Relaxed structures: Pnma LaScO3(001) on Fm-3m CaS(100)

2 cells of LaScO3(001) on 6 of CaS(100), with [010] along [011]; the film is strained by +4.2% and −0.5% in the plane and −1.3% along its normal. The learned potential PET-MAD placed the film on the substrate, for up to three pairs of terminations. DFT then relaxed up to 6 Å on each side of the interface, with the rest of the substrate held and the rest of the film rigid, and the same atoms of each slab alone.

The interface (42 Ca, 28 La, 84 O, 42 S and 28 Sc atoms), relaxed in r2SCAN+rVV10:
224
Lattice="8.0386 0 0 0 12.0579 0 0 0 51.2" pbc="T T F"
S 2.013 2.008 6.662
S 6.032 2.008 6.662
Ca 0.003 4.017 6.743
Ca 4.023 4.017 6.743
S 2.013 6.027 6.662
S 6.032 6.027 6.662
Ca 0.003 8.036 6.743
Ca 4.023 8.036 6.743
S 2.013 10.046 6.662
S 6.032 10.046 6.662
Ca 0.003 12.055 6.743
Ca 4.023 12.055 6.743
S 0 -0.001 9.537
S 4.02 -0.001 9.537
Ca 2.012 2.009 9.502
Ca 6.031 2.009 9.502
S 0 4.019 9.537
S 4.02 4.019 9.537
Ca 2.012 6.028 9.502
Ca 6.031 6.028 9.502
S 0 8.038 9.537
S 4.02 8.038 9.537
Ca 2.012 10.047 9.502
Ca 6.031 10.047 9.502
Ca 0 0 12.359
Ca 4.019 0 12.359
S 2.01 2.01 12.359
S 6.029 2.01 12.359
Ca 0 4.019 12.359
Ca 4.019 4.019 12.359
S 2.01 6.029 12.359
S 6.029 6.029 12.359
Ca 0 8.039 12.359
Ca 4.019 8.039 12.359
S 2.01 10.048 12.359
S 6.029 10.048 12.359
S 0 0 15.201
S 4.019 0 15.201
Ca 2.01 2.01 15.201
Ca 6.029 2.01 15.201
S 0 4.019 15.201
S 4.019 4.019 15.201
Ca 2.01 6.029 15.201
Ca 6.029 6.029 15.201
S 0 8.039 15.201
S 4.019 8.039 15.201
Ca 2.01 10.048 15.201
Ca 6.029 10.048 15.201
Ca 0 0 18.044
Ca 4.019 0 18.044
S 2.01 2.01 18.044
S 6.029 2.01 18.044
Ca 0 4.019 18.044
Ca 4.019 4.019 18.044
S 2.01 6.029 18.044
S 6.029 6.029 18.044
Ca 0 8.039 18.044
Ca 4.019 8.039 18.044
S 2.01 10.048 18.044
S 6.029 10.048 18.044
Ca 2.011 5.986 20.842
Ca 6.03 6.01 20.833
S 0.019 8.053 20.768
S 4.003 8.053 20.769
S 4.034 3.999 20.901
S 8.027 3.999 20.901
Ca 2.011 10.088 20.867
Ca 6.03 10.069 20.855
S 0.003 0.013 20.967
S 4.019 0.013 20.967
Ca 2.011 2.027 21.029
Ca 6.03 2.008 20.983
Ca 0.018 8 23.431
Ca 4.007 8 23.431
S 2.013 6.094 23.624
S 6.032 6.163 23.596
S 6.032 9.872 23.638
Ca 4.072 4.177 23.793
Ca 7.993 4.178 23.794
S 2.013 9.936 23.76
Ca 4.071 11.909 23.901
Ca 7.994 11.909 23.901
S 2.012 2.14 24.036
S 6.032 2.031 24.086
O 4.19 4.721 26.041
O 7.883 4.722 26.041
O 4.233 11.106 26.032
O 7.84 11.107 26.032
La 2.018 3.919 26.787
La 2.018 10.182 26.824
O 2.019 6.45 26.948
La 6.036 9.67 26.863
O 2.019 0.536 26.995
La 6.037 3.503 26.969
Sc 0.006 6.559 27.029
Sc 4.033 6.557 27.029
Sc 0.007 0.685 27.188
Sc 4.032 0.685 27.188
O 6.039 7.092 27.237
O 6.038 1.078 27.548
O 0.342 8.673 27.874
O 3.696 8.673 27.873
O 0.37 2.626 28.036
O 3.667 2.625 28.035
O 0.176 5.704 28.801
O 3.864 5.704 28.802
O 0.253 11.699 28.85
O 3.788 11.699 28.851
O 6.038 3.978 29.247
O 6.038 10.001 29.176
La 2.021 7.121 29.606
La 2.021 1.132 29.689
Sc 0.002 9.783 29.72
Sc 4.035 9.782 29.72
Sc -0.001 3.785 29.771
Sc 4.037 3.784 29.77
La 6.04 6.471 29.837
La 6.039 0.402 29.922
O 2.018 9.551 30.223
O 2.018 3.606 30.261
O 4.417 2.002 30.899
O 7.662 2.005 30.902
O 4.433 8.025 30.866
O 7.646 8.028 30.87
O 4.447 4.976 31.437
O 7.614 4.988 31.43
O 4.447 11.005 31.437
O 7.614 11.017 31.43
O 2.025 0.513 31.989
O 2.025 6.542 31.989
La 6.036 3.439 32.477
La 6.036 9.468 32.477
Sc 0.013 0.745 32.553
Sc 4.033 0.744 32.555
La 2.023 4.081 32.63
Sc 0.013 6.774 32.553
Sc 4.033 6.773 32.555
La 2.023 10.11 32.63
O 6.036 0.972 33.118
O 6.036 7.001 33.118
O 0.442 2.538 33.679
O 3.612 2.542 33.673
O 0.442 8.567 33.679
O 3.612 8.571 33.673
O 0.446 5.549 34.227
O 3.616 5.557 34.236
O 0.446 11.578 34.227
O 3.616 11.586 34.236
O 6.036 3.982 34.79
O 6.036 10.011 34.79
La 2.026 1.067 35.277
La 2.026 7.096 35.277
La 6.038 0.424 35.429
Sc 0.011 3.76 35.353
Sc 4.03 3.761 35.352
La 6.038 6.453 35.429
Sc 0.011 9.789 35.353
Sc 4.03 9.79 35.352
O 2.023 3.528 35.919
O 2.023 9.556 35.919
O 4.448 1.961 36.472
O 7.622 1.969 36.476
O 4.448 7.99 36.472
O 7.622 7.998 36.476
O 4.447 4.976 37.037
O 7.614 4.988 37.03
O 4.447 11.005 37.037
O 7.614 11.017 37.03
O 2.025 0.513 37.589
O 2.025 6.542 37.589
La 6.036 3.439 38.077
La 6.036 9.468 38.077
Sc 0.013 0.745 38.153
Sc 4.033 0.744 38.155
La 2.023 4.081 38.23
Sc 0.013 6.774 38.153
Sc 4.033 6.773 38.155
La 2.023 10.11 38.23
O 6.036 0.972 38.718
O 6.036 7.001 38.718
O 0.442 2.538 39.279
O 3.612 2.542 39.273
O 0.442 8.567 39.279
O 3.612 8.571 39.273
O 0.461 5.537 39.808
O 3.585 5.54 39.816
O 0.461 11.566 39.808
O 3.585 11.569 39.816
O 6.041 3.986 40.397
O 6.041 10.015 40.397
La 2.02 1.078 40.849
La 2.02 7.107 40.849
Sc 0.011 3.787 40.946
Sc 4.032 3.786 40.945
Sc 0.011 9.816 40.946
Sc 4.032 9.815 40.945
La 6.038 0.388 41.07
La 6.038 6.417 41.07
O 2.021 3.52 41.505
O 2.021 9.549 41.505
O 4.324 1.896 41.92
O 7.754 1.898 41.92
O 4.324 7.925 41.92
O 7.754 7.927 41.92
O 4.434 5.006 42.637
O 7.647 5.008 42.634
O 4.434 11.035 42.637
O 7.647 11.037 42.634
O 2.021 0.448 43.505
O 2.021 6.477 43.505
Sc 4.047 0.992 43.669
Sc 8.034 0.993 43.666
Sc 4.047 7.021 43.669
Sc 8.034 7.021 43.666
La 6.04 3.525 43.808
La 2.023 3.987 43.767
La 6.04 9.554 43.808
La 2.023 10.016 43.767
O 6.041 0.996 44.031
O 6.041 7.025 44.031
O 0.175 2.811 44.543
O 3.869 2.809 44.548
O 0.175 8.84 44.543
O 3.869 8.838 44.548

The strained slab of Pnma LaScO3(001) alone (28 La, 84 O and 28 Sc atoms), relaxed in r2SCAN+rVV10:
140
Lattice="8.0386 0 0 0 12.0579 0 0 0 32" pbc="T T F"
O 4.195 4.734 6.804
O 7.886 4.734 6.804
O 4.195 10.762 6.804
O 7.886 10.762 6.803
O 2.021 0.522 7.346
O 2.021 6.557 7.342
La 6.04 3.541 7.58
La 2.021 4.022 7.574
La 6.04 9.569 7.581
La 2.021 10.047 7.569
Sc 0.027 0.521 7.683
Sc 4.016 0.52 7.684
Sc 0.028 6.551 7.683
Sc 4.015 6.55 7.683
O 6.041 1.037 7.87
O 6.041 7.066 7.871
O 0.384 2.526 8.707
O 3.656 2.525 8.706
O 0.384 8.556 8.707
O 3.657 8.555 8.706
O 0.31 5.634 9.427
O 3.734 5.634 9.428
O 0.306 11.664 9.429
O 3.738 11.664 9.43
O 6.04 4.008 9.852
O 6.04 10.035 9.853
La 2.023 1.115 10.284
La 2.023 7.145 10.285
Sc 0.007 3.751 10.406
Sc 4.034 3.75 10.405
Sc 0.007 9.781 10.405
Sc 4.034 9.78 10.405
La 6.042 0.431 10.496
La 6.042 6.46 10.496
O 2.02 3.554 10.924
O 2.02 9.584 10.924
O 4.466 1.989 11.533
O 7.618 1.993 11.537
O 4.465 8.018 11.533
O 7.618 8.021 11.537
O 4.449 4.986 12.084
O 7.616 4.998 12.077
O 4.449 11.015 12.084
O 7.616 11.027 12.077
O 2.027 0.523 12.636
O 2.027 6.552 12.636
La 6.038 3.449 13.123
La 6.038 9.478 13.123
Sc 0.015 0.755 13.199
Sc 4.035 0.754 13.201
Sc 0.015 6.784 13.199
Sc 4.035 6.783 13.201
La 2.025 4.091 13.277
La 2.025 10.12 13.277
O 6.038 0.982 13.764
O 6.038 7.011 13.764
O 0.444 2.548 14.326
O 3.614 2.552 14.32
O 0.444 8.577 14.326
O 3.614 8.581 14.32
O 0.448 5.559 14.873
O 3.618 5.567 14.882
O 0.448 11.588 14.873
O 3.618 11.596 14.882
O 6.038 3.992 15.436
O 6.038 10.021 15.436
La 2.028 1.077 15.923
La 2.028 7.106 15.923
Sc 0.013 3.77 16
Sc 4.032 3.771 15.999
Sc 0.013 9.799 16
Sc 4.032 9.8 15.999
La 6.04 0.434 16.076
La 6.04 6.463 16.076
O 2.025 3.537 16.565
O 2.025 9.566 16.565
O 4.45 1.971 17.118
O 7.624 1.979 17.122
O 4.45 8 17.118
O 7.624 8.008 17.122
O 4.449 4.986 17.684
O 7.616 4.998 17.677
O 4.449 11.015 17.684
O 7.616 11.027 17.677
O 2.027 0.523 18.236
O 2.027 6.552 18.236
La 6.038 3.449 18.723
La 6.038 9.478 18.723
Sc 0.015 0.755 18.799
Sc 4.035 0.754 18.802
Sc 0.015 6.784 18.799
Sc 4.035 6.783 18.802
La 2.025 4.091 18.877
La 2.025 10.12 18.877
O 6.038 0.982 19.364
O 6.038 7.011 19.364
O 0.444 2.548 19.926
O 3.614 2.552 19.92
O 0.444 8.577 19.926
O 3.614 8.581 19.92
O 0.463 5.547 20.455
O 3.587 5.55 20.462
O 0.463 11.576 20.455
O 3.587 11.579 20.462
O 6.043 3.996 21.044
O 6.043 10.025 21.044
La 2.022 1.088 21.495
La 2.022 7.117 21.495
Sc 0.013 3.797 21.592
Sc 4.034 3.796 21.592
Sc 0.013 9.826 21.592
Sc 4.034 9.825 21.592
La 6.041 0.398 21.716
La 6.041 6.427 21.716
O 2.023 3.53 22.151
O 2.023 9.559 22.151
O 4.326 1.906 22.566
O 7.756 1.908 22.566
O 4.326 7.935 22.566
O 7.756 7.937 22.566
O 4.436 5.016 23.283
O 7.649 5.018 23.28
O 4.436 11.044 23.283
O 7.649 11.047 23.28
O 2.023 0.458 24.151
O 2.023 6.486 24.151
Sc 4.049 1.002 24.315
Sc 8.037 1.002 24.313
Sc 4.049 7.03 24.315
Sc 8.037 7.031 24.313
La 2.025 3.997 24.414
La 2.025 10.026 24.414
La 6.043 3.535 24.454
La 6.043 9.564 24.454
O 6.043 1.006 24.677
O 6.043 7.035 24.677
O 0.177 2.821 25.189
O 3.872 2.819 25.195
O 3.872 8.848 25.195
O 0.177 8.85 25.189

The interface (42 Ca, 28 La, 84 O, 42 S and 28 Sc atoms), relaxed in r2SCAN+rVV10:
224
Lattice="8.0386 0 0 0 12.0579 0 0 0 51.2" pbc="T T F"
S 2.013 2.008 6.541
S 6.032 2.008 6.541
S 2.013 6.027 6.541
S 6.032 6.027 6.541
S 2.013 10.046 6.541
S 6.032 10.046 6.541
Ca 0.003 4.017 6.622
Ca 4.023 4.017 6.622
Ca 0.003 8.036 6.622
Ca 4.023 8.036 6.622
Ca 0.003 12.055 6.622
Ca 4.023 12.055 6.622
S 0 -0.001 9.415
S 4.02 -0.001 9.415
Ca 2.012 2.009 9.381
Ca 6.031 2.009 9.381
S 0 4.019 9.415
S 4.02 4.019 9.415
Ca 2.012 6.028 9.381
Ca 6.031 6.028 9.381
S 0 8.038 9.415
S 4.02 8.038 9.415
Ca 2.012 10.047 9.381
Ca 6.031 10.047 9.381
Ca 0 0 12.238
Ca 4.019 0 12.238
S 2.01 2.01 12.238
S 6.029 2.01 12.238
Ca 0 4.019 12.238
Ca 4.019 4.019 12.238
S 2.01 6.029 12.238
S 6.029 6.029 12.238
Ca 0 8.039 12.238
Ca 4.019 8.039 12.238
S 2.01 10.048 12.238
S 6.029 10.048 12.238
S 0 0 15.08
S 4.019 0 15.08
Ca 2.01 2.01 15.08
Ca 6.029 2.01 15.08
S 0 4.019 15.08
S 4.019 4.019 15.08
Ca 2.01 6.029 15.08
Ca 6.029 6.029 15.08
S 0 8.039 15.08
S 4.019 8.039 15.08
Ca 2.01 10.048 15.08
Ca 6.029 10.048 15.08
Ca 0 0 17.922
Ca 4.019 0 17.922
S 2.01 2.01 17.922
S 6.029 2.01 17.922
Ca 0 4.019 17.922
Ca 4.019 4.019 17.922
S 2.01 6.029 17.922
S 6.029 6.029 17.922
Ca 0 8.039 17.922
Ca 4.019 8.039 17.922
S 2.01 10.048 17.922
S 6.029 10.048 17.922
S 0.002 4.039 20.733
S 4.013 4.011 20.689
Ca 2.009 6.035 20.727
Ca 6.03 6.036 20.729
S 0.001 8.06 20.739
S 4.036 0.031 20.775
Ca 1.965 1.984 20.765
Ca 6.066 2.001 20.786
S 4.018 8.029 20.765
Ca 2.05 10.077 20.793
Ca 5.985 10.061 20.806
S 8.016 12.026 20.777
Ca 3.998 3.989 23.337
Ca 0.042 8.072 23.423
S 6.022 6.021 23.535
S 1.953 2.034 23.579
Ca 8.025 4.098 23.613
S 2.021 6.015 23.601
S 2.075 10.063 23.62
Ca 3.991 0.138 23.656
S 6.051 2.086 23.698
Ca 4.03 7.933 23.683
Ca 8.027 11.972 23.667
S 5.96 10.004 23.789
O 7.942 4.808 25.8
O 4.175 7.098 25.918
O 7.981 11.413 25.911
O 4.059 0.769 25.954
O 1.846 8.485 26.522
La 1.937 6.064 26.677
O 1.994 2.64 26.766
La 5.843 5.668 26.754
La 5.862 11.663 26.841
La 1.896 0.162 26.911
Sc 3.996 2.609 26.921
Sc 0.05 3.172 26.969
Sc 3.897 8.768 26.977
Sc 0.058 9.248 26.982
O 6.001 3.104 27.302
O 6.004 9.206 27.276
O 3.703 4.765 27.729
O 3.578 10.693 27.93
O 0.57 4.561 28.282
O 0.573 10.548 28.306
O 0.25 1.59 28.532
O 0.181 7.69 28.482
O 3.786 1.702 28.672
O 3.728 7.769 28.675
O 6.008 6.072 29.096
O 6.014 12.046 29.166
La 2.021 3.159 29.6
La 6.035 2.525 29.734
Sc 4.012 5.882 29.668
Sc 8.03 5.906 29.693
La 6.036 8.566 29.719
La 2.004 9.169 29.655
Sc 4.008 11.873 29.713
Sc 8.025 11.917 29.741
O 2.027 5.728 30.236
O 2.017 11.737 30.263
O 4.384 4.066 30.748
O 4.397 10.094 30.798
O 7.576 4.104 30.857
O 7.585 10.116 30.868
O 4.427 1.059 31.374
O 7.594 1.071 31.368
O 4.427 7.088 31.374
O 7.594 7.1 31.368
O 2.005 2.625 31.927
O 2.005 8.654 31.927
La 6.016 5.551 32.414
La 6.016 11.58 32.414
Sc 4.013 2.856 32.492
Sc 8.032 2.857 32.49
Sc 4.013 8.885 32.492
Sc 8.032 8.886 32.49
La 2.003 0.164 32.568
La 2.003 6.193 32.568
O 6.016 3.084 33.055
O 6.016 9.113 33.055
O 0.422 4.65 33.617
O 3.592 4.654 33.611
O 0.422 10.679 33.617
O 3.592 10.683 33.611
O 0.426 1.632 34.164
O 3.596 1.64 34.173
O 0.426 7.661 34.164
O 3.596 7.669 34.173
O 6.017 0.065 34.727
O 6.017 6.094 34.727
La 2.006 3.179 35.214
La 2.006 9.208 35.214
Sc 4.01 5.873 35.29
Sc 8.03 5.872 35.291
Sc 4.01 11.902 35.29
Sc 8.03 11.901 35.291
La 6.019 2.536 35.367
La 6.019 8.565 35.367
O 2.003 5.639 35.856
O 2.003 11.668 35.856
O 4.428 4.073 36.409
O 7.602 4.081 36.413
O 4.428 10.102 36.409
O 7.602 10.11 36.413
O 4.427 1.059 36.974
O 7.594 1.071 36.968
O 4.427 7.088 36.974
O 7.594 7.1 36.968
O 2.005 2.625 37.527
O 2.005 8.654 37.527
La 6.016 5.551 38.014
La 6.016 11.58 38.014
Sc 4.013 2.856 38.092
Sc 8.032 2.857 38.09
Sc 4.013 8.885 38.092
Sc 8.032 8.886 38.09
La 2.003 0.164 38.167
La 2.003 6.193 38.167
O 6.016 3.084 38.655
O 6.016 9.113 38.655
O 0.422 4.65 39.217
O 3.592 4.654 39.211
O 0.422 10.679 39.217
O 3.592 10.683 39.211
O 0.481 1.627 39.709
O 0.481 7.655 39.709
O 3.599 1.659 39.805
O 3.599 7.688 39.805
O 5.995 0.036 40.294
O 5.995 6.065 40.294
La 1.984 3.173 40.872
Sc 4.021 5.897 40.875
Sc 8.017 5.864 40.86
La 1.984 9.202 40.872
Sc 4.021 11.927 40.875
Sc 8.017 11.893 40.86
La 6.003 2.594 40.96
La 6.003 8.623 40.96
O 2.005 5.664 41.438
O 2.005 11.693 41.438
O 4.285 3.993 41.916
O 4.285 10.022 41.916
O 7.684 4.203 42.134
O 7.684 10.232 42.134
O 7.442 1.241 42.249
O 7.442 7.27 42.249
O 4.389 1.022 42.692
O 4.389 7.051 42.692
O 2.01 2.584 43.415
O 2.01 8.613 43.415
La 2.205 0.053 43.718
Sc 7.941 2.413 43.734
Sc 4.084 3.073 43.676
La 6.148 5.577 43.723
La 2.205 6.082 43.718
Sc 7.941 8.442 43.734
Sc 4.084 9.101 43.676
La 6.148 11.606 43.723
O 6.091 3.124 44.114
O 6.091 9.153 44.114
O 3.912 4.857 44.572
O 3.912 10.886 44.572
O 0.074 0.617 44.673
O 0.074 6.646 44.673

The strained slab of Pnma LaScO3(001) alone (28 La, 84 O and 28 Sc atoms), relaxed in r2SCAN+rVV10:
140
Lattice="8.0386 0 0 0 12.0579 0 0 0 32" pbc="T T F"
O 7.95 5.1 6.626
O 7.95 11.129 6.625
O 4.113 0.867 6.714
O 4.113 6.895 6.713
O 1.922 2.596 7.184
O 1.922 8.625 7.184
La 1.866 0.144 7.588
Sc 3.93 2.649 7.608
Sc 0.07 3.296 7.559
La 5.818 5.672 7.572
La 1.866 6.172 7.588
Sc 3.93 8.678 7.608
Sc 0.07 9.325 7.559
La 5.818 11.701 7.572
O 6.002 3.126 7.873
O 6.002 9.155 7.873
O 3.623 4.688 8.606
O 3.624 10.717 8.606
O 0.561 4.482 9.045
O 0.561 10.51 9.045
O 0.296 1.53 9.142
O 0.296 7.559 9.142
O 3.723 1.713 9.361
O 3.723 7.742 9.361
O 6.005 0.038 9.868
O 6.005 6.067 9.868
La 2.013 3.128 10.329
La 2.013 9.156 10.329
La 6.032 2.548 10.414
Sc 3.992 5.855 10.414
Sc 8.029 5.885 10.434
La 6.032 8.577 10.414
Sc 3.992 11.884 10.414
Sc 8.029 11.914 10.434
O 2.014 5.709 10.975
O 2.014 11.737 10.975
O 4.407 4.057 11.482
O 4.407 10.086 11.482
O 7.55 4.088 11.573
O 7.55 10.117 11.573
O 4.421 1.066 12.085
O 7.588 1.078 12.078
O 4.421 7.094 12.085
O 7.588 7.107 12.078
O 1.999 2.631 12.637
O 1.999 8.661 12.637
La 6.01 5.558 13.124
La 6.01 11.587 13.124
Sc 4.007 2.862 13.202
Sc 8.026 2.863 13.2
Sc 4.007 8.891 13.202
Sc 8.026 8.892 13.2
La 1.997 0.17 13.278
La 1.997 6.199 13.278
O 6.011 3.09 13.765
O 6.011 9.119 13.765
O 0.416 4.657 14.327
O 3.587 4.661 14.321
O 0.416 10.686 14.327
O 3.587 10.69 14.321
O 0.421 1.639 14.874
O 3.59 1.647 14.883
O 0.421 7.668 14.874
O 3.59 7.676 14.883
O 6.011 0.072 15.437
O 6.011 6.101 15.437
La 2.001 3.186 15.924
La 2.001 9.215 15.924
Sc 4.004 5.88 16
Sc 8.024 5.879 16.001
Sc 4.004 11.909 16
Sc 8.024 11.908 16.001
La 6.013 2.543 16.077
La 6.013 8.572 16.077
O 1.997 5.646 16.566
O 1.997 11.675 16.566
O 4.423 4.08 17.119
O 7.596 4.088 17.123
O 4.423 10.109 17.119
O 7.596 10.117 17.123
O 4.421 1.066 17.685
O 7.588 1.078 17.678
O 4.421 7.094 17.685
O 7.588 7.107 17.678
O 1.999 2.631 18.237
O 1.999 8.661 18.237
La 6.01 5.558 18.724
La 6.01 11.587 18.724
Sc 4.007 2.862 18.802
Sc 8.026 2.863 18.8
Sc 4.007 8.891 18.802
Sc 8.026 8.892 18.8
La 1.997 0.17 18.878
La 1.997 6.199 18.878
O 6.011 3.09 19.366
O 6.011 9.119 19.366
O 0.416 4.657 19.927
O 3.587 4.661 19.921
O 0.416 10.686 19.927
O 3.587 10.69 19.921
O 0.475 1.633 20.419
O 0.475 7.662 20.419
O 3.593 1.666 20.515
O 3.593 7.695 20.515
O 5.989 0.042 21.004
O 5.989 6.071 21.004
La 1.978 3.18 21.582
Sc 4.015 5.904 21.585
Sc 8.011 5.871 21.57
La 1.978 9.209 21.582
Sc 4.015 11.933 21.585
Sc 8.011 11.9 21.57
La 5.997 2.601 21.67
La 5.997 8.63 21.67
O 1.999 5.67 22.148
O 1.999 11.699 22.148
O 4.279 4 22.627
O 4.279 10.029 22.627
O 7.678 4.21 22.844
O 7.678 10.239 22.844
O 7.436 1.248 22.959
O 7.436 7.277 22.959
O 4.383 1.028 23.402
O 4.383 7.057 23.402
O 2.005 2.59 24.125
O 2.005 8.619 24.125
La 2.199 0.06 24.428
Sc 7.936 2.42 24.444
Sc 4.078 3.079 24.386
La 6.142 5.584 24.433
La 2.199 6.089 24.428
Sc 7.936 8.449 24.444
Sc 4.078 9.108 24.386
La 6.142 11.613 24.433
O 6.085 3.13 24.824
O 6.085 9.159 24.824
O 3.906 4.864 25.282
O 3.906 10.893 25.282
O 0.068 0.624 25.383
O 0.068 6.653 25.383
